Relaxed structures from a DFT study of Ga on Ir's site at the top of the slip by 1/6[11-2] on (111) in Ir (Fm-3m)

They can include metastable forms and reference structures, such as a clean host or a free molecule. Learned potentials proposed many of the starting structures, and made any amorphous part.

A guest at one site (GaIr119), relaxed in r2SCAN with the slip held:
120
Lattice="8.1569 -4.7094 0 0 9.4187 0 -0.571 1.2401 22.2693" pbc="T T T"
Ir 5.439 -1.571 1.075
Ir 1.36 0.785 1.074
Ir 4.078 0.785 1.075
Ir 6.797 0.784 1.076
Ir -0.002 3.14 1.077
Ir 2.719 3.139 1.076
Ir 5.439 3.14 1.077
Ir 1.359 5.495 1.075
Ir 4.078 5.494 1.074
Ir 6.798 5.494 1.075
Ir -0.001 7.849 1.074
Ir 2.719 7.848 1.079
Ir 4.077 -0.785 3.293
Ir 6.793 -0.783 3.304
Ir 0.001 1.571 3.292
Ir 2.72 1.57 3.301
Ir 5.437 1.572 3.292
Ir 1.36 3.925 3.292
Ir 4.079 3.924 3.292
Ir 6.801 3.926 3.304
Ir 0 6.278 3.294
Ir 2.719 6.275 3.304
Ir 5.438 6.278 3.293
Ir 1.36 8.634 3.292
Ir 6.799 -2.361 5.518
Ir 2.72 0.001 5.518
Ir 5.443 0 5.51
Ir 1.36 2.356 5.519
Ir 4.08 2.355 5.519
Ir 6.795 2.35 5.52
Ir 0.004 4.71 5.518
Ir 2.721 4.713 5.511
Ir 5.434 4.71 5.521
Ir 1.356 7.068 5.518
Ir 4.081 7.068 5.517
Ir -0.007 9.414 5.504
Ir 5.441 -1.568 7.732
Ir 1.356 0.784 7.712
Ir 4.074 0.788 7.74
Ir 6.797 0.783 7.737
Ir 0.007 3.138 7.738
Ir 2.718 3.136 7.739
Ir 5.429 3.134 7.747
Ir 1.364 5.497 7.733
Ir 4.077 5.494 7.737
Ir 6.802 5.491 7.737
Ir -0.001 7.853 7.738
Ir 2.721 7.856 7.739
Ir 4.076 -0.812 9.928
Ir 6.79 -0.787 9.938
Ir 0.013 1.576 9.932
Ir 1.334 3.936 9.928
Ir 6.801 3.926 9.941
Ir 0.003 6.28 9.939
Ir 2.715 6.274 9.938
Ir 5.44 6.283 9.938
Ir 1.372 8.644 9.934
Ga 2.731 1.577 9.976
Ir 5.432 1.571 9.95
Ir 4.076 3.918 9.95
Ir 0.789 0.456 12.249
Ir 4.863 -1.898 12.26
Ir 7.584 -1.897 12.259
Ir 3.521 0.448 12.259
Ir 6.227 0.456 12.263
Ir 2.15 2.825 12.256
Ir 4.862 2.806 12.267
Ir 7.582 2.813 12.261
Ir 0.787 5.159 12.261
Ir 3.508 5.166 12.262
Ir 6.226 5.16 12.262
Ir 2.148 7.517 12.259
Ir 2.148 1.241 14.449
Ir 7.588 -3.467 14.462
Ir 3.505 -1.116 14.471
Ir 6.224 -1.116 14.466
Ir 4.869 1.242 14.471
Ir 7.584 1.24 14.466
Ir 0.787 3.594 14.472
Ir 3.508 3.593 14.47
Ir 6.229 3.596 14.469
Ir 2.145 5.949 14.465
Ir 4.868 5.948 14.466
Ir 0.792 8.306 14.462
Ir 6.226 -2.685 16.683
Ir 2.146 -0.328 16.682
Ir 4.868 -0.33 16.684
Ir 7.589 -0.332 16.676
Ir 0.789 2.023 16.683
Ir 3.506 2.024 16.681
Ir 6.225 2.026 16.685
Ir 2.149 4.379 16.685
Ir 4.868 4.38 16.684
Ir 7.586 4.379 16.683
Ir 0.788 6.734 16.682
Ir 3.505 6.739 16.676
Ir 4.867 -1.9 18.903
Ir 7.585 -1.899 18.904
Ir 0.789 0.455 18.904
Ir 3.508 0.455 18.905
Ir 6.227 0.455 18.906
Ir 2.149 2.81 18.905
Ir 4.867 2.81 18.902
Ir 7.586 2.81 18.904
Ir 0.788 5.164 18.904
Ir 3.508 5.165 18.904
Ir 6.226 5.165 18.906
Ir 2.148 7.52 18.906
Ir 7.586 -3.469 21.124
Ir 3.508 -1.115 21.126
Ir 6.228 -1.115 21.123
Ir 2.148 1.241 21.123
Ir 4.866 1.241 21.127
Ir 7.586 1.24 21.125
Ir 0.79 3.595 21.123
Ir 3.507 3.593 21.123
Ir 6.225 3.595 21.125
Ir 2.147 5.95 21.123
Ir 4.867 5.95 21.125
Ir 0.789 8.304 21.125

A guest at one site (GaIr119), relaxed in r2SCAN with the slip held:
120
Lattice="8.1569 -4.7094 0 0 9.4187 0 -0.571 1.2401 22.2693" pbc="T T T"
Ir 5.433 -1.568 1.084
Ir 1.36 0.785 1.078
Ir 4.079 0.787 1.072
Ir 6.798 0.784 1.075
Ir 0 3.14 1.071
Ir 2.72 3.139 1.072
Ir 5.442 3.142 1.086
Ir 1.359 5.49 1.084
Ir 4.078 5.494 1.074
Ir 6.797 5.495 1.071
Ir 0 7.848 1.071
Ir 2.718 7.848 1.072
Ir 4.081 -0.786 3.29
Ir 6.803 -0.786 3.297
Ir 0.001 1.57 3.295
Ir 2.717 1.568 3.296
Ir 5.434 1.566 3.297
Ir 1.36 3.927 3.289
Ir 4.073 3.924 3.299
Ir 6.795 3.923 3.288
Ir -0.002 6.284 3.297
Ir 2.721 6.284 3.296
Ir 5.441 6.275 3.296
Ir 1.36 8.635 3.294
Ir 6.803 -2.357 5.523
Ir 2.719 0 5.514
Ir 5.439 -0.005 5.518
Ir 1.36 2.357 5.514
Ir 4.074 2.351 5.525
Ir 6.795 2.355 5.518
Ir 0.003 4.712 5.519
Ir 2.715 4.712 5.518
Ir 5.437 4.707 5.518
Ir 1.36 7.07 5.523
Ir 4.082 7.066 5.519
Ir -0.002 9.416 5.51
Ir 5.438 -1.569 7.737
Ir 4.073 0.784 7.736
Ir 6.798 0.785 7.733
Ir 0.006 3.136 7.735
Ir 2.716 3.135 7.736
Ir 5.44 3.141 7.733
Ir 1.361 5.494 7.737
Ir 4.078 5.494 7.733
Ir 6.8 5.493 7.731
Ir 0.001 7.851 7.731
Ir 2.719 7.856 7.737
Ga 1.354 0.783 7.75
Ir 4.068 -0.779 9.936
Ir 6.792 -0.788 9.936
Ir 0 1.563 9.943
Ir 2.729 1.577 9.945
Ir 5.441 1.575 9.937
Ir 1.36 3.913 9.934
Ir 4.086 3.926 9.938
Ir 6.804 3.928 9.929
Ir -0.001 6.275 9.937
Ir 2.714 6.277 9.937
Ir 5.435 6.281 9.935
Ir 1.355 8.636 9.942
Ir 4.866 -1.897 12.261
Ir 7.585 -1.899 12.264
Ir 0.795 0.46 12.252
Ir 3.508 0.45 12.266
Ir 6.224 0.46 12.26
Ir 2.144 2.812 12.265
Ir 4.862 2.807 12.263
Ir 7.587 2.81 12.256
Ir 0.79 5.163 12.261
Ir 3.509 5.16 12.261
Ir 6.227 5.166 12.255
Ir 2.149 7.518 12.264
Ir 7.586 -3.471 14.465
Ir 3.507 -1.116 14.471
Ir 6.228 -1.114 14.462
Ir 2.147 1.24 14.467
Ir 4.867 1.24 14.467
Ir 7.586 1.241 14.464
Ir 0.787 3.595 14.469
Ir 3.508 3.595 14.467
Ir 6.228 3.596 14.467
Ir 4.868 5.948 14.464
Ir 2.149 5.952 14.462
Ir 0.786 8.304 14.464
Ir 6.226 -2.684 16.681
Ir 2.149 -0.33 16.683
Ir 4.866 -0.329 16.685
Ir 7.586 -0.329 16.681
Ir 0.789 2.024 16.684
Ir 3.509 2.026 16.681
Ir 6.227 2.024 16.682
Ir 2.147 4.379 16.682
Ir 4.867 4.381 16.684
Ir 7.585 4.379 16.681
Ir 0.788 6.735 16.684
Ir 3.507 6.734 16.681
Ir 4.867 -1.9 18.905
Ir 7.587 -1.899 18.902
Ir 0.788 0.456 18.903
Ir 3.507 0.456 18.906
Ir 6.227 0.456 18.906
Ir 2.147 2.809 18.903
Ir 4.866 2.81 18.906
Ir 7.586 2.809 18.906
Ir 0.789 5.165 18.904
Ir 3.508 5.165 18.906
Ir 6.226 5.164 18.905
Ir 2.148 7.519 18.906
Ir 7.586 -3.469 21.124
Ir 3.509 -1.114 21.125
Ir 6.226 -1.114 21.126
Ir 2.147 1.241 21.124
Ir 4.867 1.24 21.126
Ir 7.586 1.241 21.125
Ir 0.788 3.595 21.124
Ir 3.508 3.595 21.127
Ir 6.226 3.596 21.124
Ir 2.148 5.949 21.124
Ir 4.867 5.949 21.125
Ir 0.789 8.303 21.126

A guest at one site (GaIr119), relaxed in r2SCAN with the slip held:
120
Lattice="8.1569 -4.7094 0 0 9.4187 0 -0.571 1.2401 22.2693" pbc="T T T"
Ir 5.441 -1.574 1.077
Ir 1.36 0.786 1.074
Ir 4.081 0.783 1.068
Ir 6.803 0.784 1.078
Ir 0 3.14 1.074
Ir 2.718 3.139 1.075
Ir 5.435 3.135 1.076
Ir 1.36 5.498 1.068
Ir 4.073 5.493 1.078
Ir 6.794 5.492 1.07
Ir -0.002 7.854 1.077
Ir 2.721 7.854 1.077
Ir 4.082 -0.783 3.298
Ir 6.803 -0.788 3.301
Ir -0.001 1.568 3.288
Ir 2.72 1.569 3.288
Ir 5.438 1.566 3.298
Ir 1.36 3.928 3.288
Ir 4.074 3.921 3.302
Ir 6.794 3.927 3.297
Ir 0.003 6.282 3.298
Ir 2.716 6.28 3.297
Ir 5.438 6.275 3.297
Ir 1.36 8.639 3.301
Ir 6.802 -2.354 5.517
Ir 2.718 0.004 5.517
Ir 5.439 -0.001 5.517
Ga 1.356 2.353 5.512
Ir 4.074 2.355 5.517
Ir 6.798 2.356 5.519
Ir 0.002 4.706 5.515
Ir 2.717 4.705 5.516
Ir 5.437 4.709 5.517
Ir 1.359 7.065 5.517
Ir 4.079 7.064 5.518
Ir 0.003 9.423 5.517
Ir 5.438 -1.565 7.733
Ir 1.358 0.785 7.74
Ir 4.073 0.786 7.728
Ir 6.794 0.783 7.732
Ir 0.002 3.137 7.74
Ir 2.719 3.14 7.739
Ir 5.437 3.144 7.731
Ir 1.358 5.49 7.727
Ir 4.081 5.492 7.732
Ir 6.803 5.497 7.728
Ir 0.004 7.847 7.733
Ir 2.716 7.847 7.732
Ir 4.073 -0.786 9.937
Ir 6.803 -0.779 9.946
Ir -0.006 1.567 9.943
Ir 2.72 1.57 9.942
Ir 5.437 1.575 9.936
Ir 1.359 3.924 9.942
Ir 4.072 3.922 9.943
Ir 6.8 3.925 9.937
Ir -0.003 6.275 9.938
Ir 2.723 6.275 9.935
Ir 5.44 6.281 9.938
Ir 1.368 8.636 9.946
Ir 4.868 -1.901 12.261
Ir 7.586 -1.898 12.267
Ir 0.79 0.454 12.266
Ir 3.509 0.456 12.265
Ir 6.226 0.45 12.253
Ir 2.146 2.809 12.261
Ir 4.869 2.812 12.262
Ir 7.585 2.811 12.262
Ir 0.791 5.165 12.265
Ir 3.509 5.165 12.262
Ir 6.228 5.166 12.259
Ir 2.143 7.522 12.253
Ir 7.584 -3.47 14.466
Ir 3.507 -1.115 14.463
Ir 6.225 -1.114 14.467
Ir 2.149 1.24 14.468
Ir 4.867 1.241 14.467
Ir 7.584 1.239 14.463
Ir 0.79 3.596 14.468
Ir 3.509 3.595 14.465
Ir 6.227 3.595 14.466
Ir 2.149 5.949 14.465
Ir 4.866 5.95 14.468
Ir 0.789 8.304 14.469
Ir 6.227 -2.683 16.684
Ir 2.148 -0.33 16.685
Ir 4.867 -0.33 16.684
Ir 7.587 -0.33 16.681
Ir 0.788 2.025 16.681
Ir 3.507 2.026 16.685
Ir 6.227 2.025 16.683
Ir 2.147 4.379 16.683
Ir 4.867 4.379 16.684
Ir 7.586 4.379 16.685
Ir 0.788 6.734 16.683
Ir 3.508 6.735 16.683
Ir 4.866 -1.9 18.905
Ir 7.586 -1.899 18.905
Ir 0.789 0.454 18.907
Ir 3.508 0.455 18.906
Ir 6.225 0.456 18.905
Ir 2.148 2.811 18.903
Ir 4.868 2.809 18.905
Ir 7.586 2.811 18.905
Ir 0.789 5.164 18.905
Ir 3.508 5.165 18.907
Ir 6.225 5.164 18.904
Ir 2.148 7.52 18.904
Ir 7.586 -3.47 21.121
Ir 3.507 -1.115 21.124
Ir 6.226 -1.114 21.121
Ir 2.148 1.24 21.12
Ir 4.864 1.242 21.133
Ir 7.586 1.24 21.12
Ir 0.789 3.595 21.127
Ir 3.508 3.596 21.121
Ir 6.226 3.594 21.125
Ir 2.148 5.949 21.121
Ir 4.871 5.952 21.133
Ir 0.789 8.301 21.133

A guest at one site (GaIr119), relaxed in r2SCAN with the slip held:
120
Lattice="8.1569 -4.7094 0 0 9.4187 0 -0.571 1.2401 22.2693" pbc="T T T"
Ir 5.442 -1.568 1.076
Ir 1.359 0.784 1.07
Ir 4.079 0.785 1.07
Ir 6.797 0.78 1.077
Ir 0.006 3.136 1.081
Ir 2.72 3.142 1.07
Ir 5.432 3.136 1.082
Ir 1.363 5.497 1.077
Ir 4.075 5.496 1.076
Ir 6.797 5.49 1.078
Ir -0.004 7.851 1.077
Ir 2.719 7.855 1.082
Ir 4.076 -0.781 3.296
Ir 6.797 -0.785 3.295
Ir 0.003 1.57 3.295
Ga 2.72 1.57 3.295
Ir 5.435 1.57 3.296
Ir 1.36 3.921 3.295
Ir 4.077 3.921 3.295
Ir 6.798 3.925 3.295
Ir 0 6.279 3.296
Ir 2.719 6.279 3.295
Ir 5.438 6.279 3.295
Ir 1.361 8.637 3.295
Ir 6.799 -2.351 5.516
Ir 2.719 -0.004 5.524
Ir 5.432 0.003 5.512
Ir 1.359 2.356 5.523
Ir 4.079 2.355 5.524
Ir 6.797 2.358 5.516
Ir -0.004 4.708 5.515
Ir 2.719 4.703 5.51
Ir 5.441 4.708 5.516
Ir 1.363 7.064 5.516
Ir 4.076 7.062 5.515
Ir 0.005 9.422 5.512
Ir 5.433 -1.57 7.731
Ir 1.363 0.787 7.734
Ir 4.077 0.784 7.735
Ir 6.793 0.789 7.732
Ir -0.005 3.141 7.741
Ir 2.718 3.138 7.734
Ir 5.444 3.143 7.74
Ir 1.357 5.49 7.731
Ir 4.08 5.489 7.732
Ir 6.801 5.499 7.733
Ir 0.006 7.849 7.732
Ir 2.718 7.845 7.741
Ir 4.08 -0.785 9.942
Ir 6.801 -0.787 9.93
Ir 0 1.567 9.943
Ir 2.72 1.571 9.935
Ir 5.437 1.57 9.941
Ir 1.361 3.926 9.941
Ir 4.078 3.924 9.942
Ir 6.794 3.924 9.929
Ir 0.001 6.278 9.94
Ir 2.718 6.283 9.929
Ir 5.438 6.28 9.939
Ir 1.358 8.635 9.943
Ir 4.867 -1.9 12.262
Ir 7.585 -1.899 12.262
Ir 0.788 0.455 12.263
Ir 3.507 0.455 12.262
Ir 6.228 0.455 12.261
Ir 2.147 2.808 12.262
Ir 4.869 2.81 12.26
Ir 7.585 2.81 12.259
Ir 0.788 5.166 12.262
Ir 3.508 5.166 12.259
Ir 6.226 5.164 12.262
Ir 2.148 7.52 12.264
Ir 7.585 -3.469 14.467
Ir 3.507 -1.115 14.468
Ir 6.227 -1.115 14.467
Ir 2.148 1.241 14.465
Ir 4.866 1.241 14.468
Ir 7.586 1.24 14.468
Ir 0.79 3.595 14.464
Ir 3.506 3.594 14.464
Ir 6.227 3.595 14.467
Ir 2.148 5.949 14.466
Ir 4.868 5.95 14.468
Ir 0.789 8.303 14.468
Ir 6.226 -2.685 16.684
Ir 2.148 -0.331 16.685
Ir 4.868 -0.329 16.683
Ir 7.585 -0.329 16.684
Ir 0.789 2.025 16.683
Ir 3.507 2.025 16.682
Ir 6.226 2.025 16.684
Ir 2.148 4.379 16.683
Ir 4.868 4.38 16.685
Ir 7.585 4.38 16.682
Ir 0.789 6.735 16.684
Ir 3.507 6.734 16.682
Ir 4.867 -1.9 18.904
Ir 7.586 -1.899 18.901
Ir 0.789 0.454 18.901
Ir 3.506 0.455 18.901
Ir 6.223 0.457 18.913
Ir 2.148 2.81 18.907
Ir 4.867 2.811 18.901
Ir 7.586 2.81 18.904
Ir 0.788 5.164 18.901
Ir 3.508 5.164 18.902
Ir 6.23 5.167 18.913
Ir 2.148 7.516 18.913
Ir 7.582 -3.471 21.117
Ir 3.509 -1.109 21.126
Ir 6.23 -1.12 21.127
Ir 2.148 1.242 21.124
Ir 4.87 1.239 21.117
Ir 7.591 1.24 21.127
Ir 0.789 3.595 21.124
Ir 3.506 3.594 21.125
Ir 6.223 3.59 21.126
Ir 4.861 5.949 21.127
Ir 2.148 5.953 21.117
Ir 0.786 8.31 21.127

A guest at one site (GaIr119), relaxed in r2SCAN with the slip held:
120
Lattice="8.1569 -4.7094 0 0 9.4187 0 -0.571 1.2401 22.2693" pbc="T T T"
Ir 5.438 -1.57 1.076
Ga 1.36 0.785 1.076
Ir 4.075 0.785 1.075
Ir 6.798 0.784 1.075
Ir 0.001 3.137 1.075
Ir 2.717 3.136 1.075
Ir 5.438 3.14 1.076
Ir 1.36 5.494 1.075
Ir 4.078 5.494 1.075
Ir 6.801 5.494 1.076
Ir 0.002 7.853 1.076
Ir 2.718 7.852 1.077
Ir 4.072 -0.782 3.29
Ir 6.793 -0.786 3.293
Ir 0 1.57 3.301
Ir 2.721 1.571 3.301
Ir 5.438 1.574 3.294
Ir 1.359 3.918 3.289
Ir 4.082 3.923 3.294
Ir 6.803 3.928 3.29
Ir 0.003 6.278 3.293
Ir 2.716 6.276 3.293
Ir 5.438 6.284 3.293
Ir 1.359 8.632 3.3
Ir 6.794 -2.353 5.524
Ir 2.719 0 5.518
Ir 5.435 0.004 5.516
Ir 1.36 2.353 5.518
Ir 4.081 2.357 5.524
Ir 6.803 2.355 5.516
Ir -0.002 4.704 5.515
Ir 2.721 4.704 5.515
Ir 5.442 4.714 5.516
Ir 1.359 7.06 5.523
Ir 4.073 7.065 5.515
Ir 0.001 9.42 5.517
Ir 5.441 -1.571 7.726
Ir 1.359 0.785 7.73
Ir 4.079 0.784 7.738
Ir 6.797 0.785 7.735
Ir 0.001 3.14 7.736
Ir 2.719 3.14 7.738
Ir 5.434 3.137 7.726
Ir 1.36 5.498 7.726
Ir 4.078 5.494 7.734
Ir 6.797 5.493 7.737
Ir -0.001 7.849 7.737
Ir 2.719 7.849 7.737
Ir 4.077 -0.787 9.938
Ir 6.797 -0.785 9.938
Ir 0.002 1.57 9.938
Ir 2.719 1.57 9.938
Ir 5.438 1.571 9.939
Ir 1.357 3.925 9.936
Ir 4.079 3.924 9.94
Ir 6.798 3.925 9.937
Ir 0.001 6.278 9.939
Ir 2.719 6.279 9.938
Ir 5.438 6.28 9.938
Ir 1.359 8.635 9.938
Ir 4.867 -1.9 12.261
Ir 7.587 -1.9 12.26
Ir 0.787 0.456 12.26
Ir 3.507 0.457 12.264
Ir 6.227 0.456 12.262
Ir 2.15 2.809 12.262
Ir 4.866 2.81 12.263
Ir 7.586 2.81 12.262
Ir 0.788 5.164 12.261
Ir 3.506 5.164 12.262
Ir 6.226 5.165 12.261
Ir 2.148 7.52 12.262
Ir 7.586 -3.469 14.465
Ir 3.508 -1.115 14.467
Ir 6.224 -1.114 14.468
Ir 2.148 1.241 14.466
Ir 4.867 1.24 14.467
Ir 7.586 1.24 14.467
Ir 0.789 3.594 14.466
Ir 3.51 3.596 14.47
Ir 6.226 3.595 14.466
Ir 2.147 5.95 14.466
Ir 4.866 5.949 14.466
Ir 0.788 8.302 14.467
Ir 6.227 -2.684 16.679
Ir 2.147 -0.33 16.68
Ir 4.864 -0.327 16.691
Ir 7.586 -0.33 16.679
Ir 0.788 2.025 16.686
Ir 3.508 2.026 16.68
Ir 6.226 2.025 16.683
Ir 2.148 4.379 16.68
Ir 4.871 4.382 16.692
Ir 7.586 4.379 16.679
Ir 0.789 6.731 16.691
Ir 3.507 6.734 16.682
Ir 4.871 -1.905 18.907
Ir 7.586 -1.9 18.904
Ir 0.788 0.457 18.904
Ir 3.511 0.453 18.898
Ir 6.232 0.454 18.907
Ir 2.147 2.809 18.904
Ir 4.863 2.805 18.907
Ir 7.584 2.815 18.907
Ir 0.788 5.169 18.898
Ir 3.502 5.164 18.907
Ir 6.223 5.163 18.897
Ir 2.15 7.525 18.907
Ir 7.585 -3.47 21.12
Ir 3.511 -1.113 21.126
Ir 6.233 -1.118 21.13
Ir 2.148 1.241 21.12
Ir 4.867 1.236 21.126
Ir 7.589 1.243 21.126
Ir 0.789 3.597 21.12
Ir 3.502 3.591 21.131
Ir 6.223 3.597 21.126
Ir 4.866 5.945 21.126
Ir 2.145 5.951 21.126
Ir 0.789 8.311 21.131
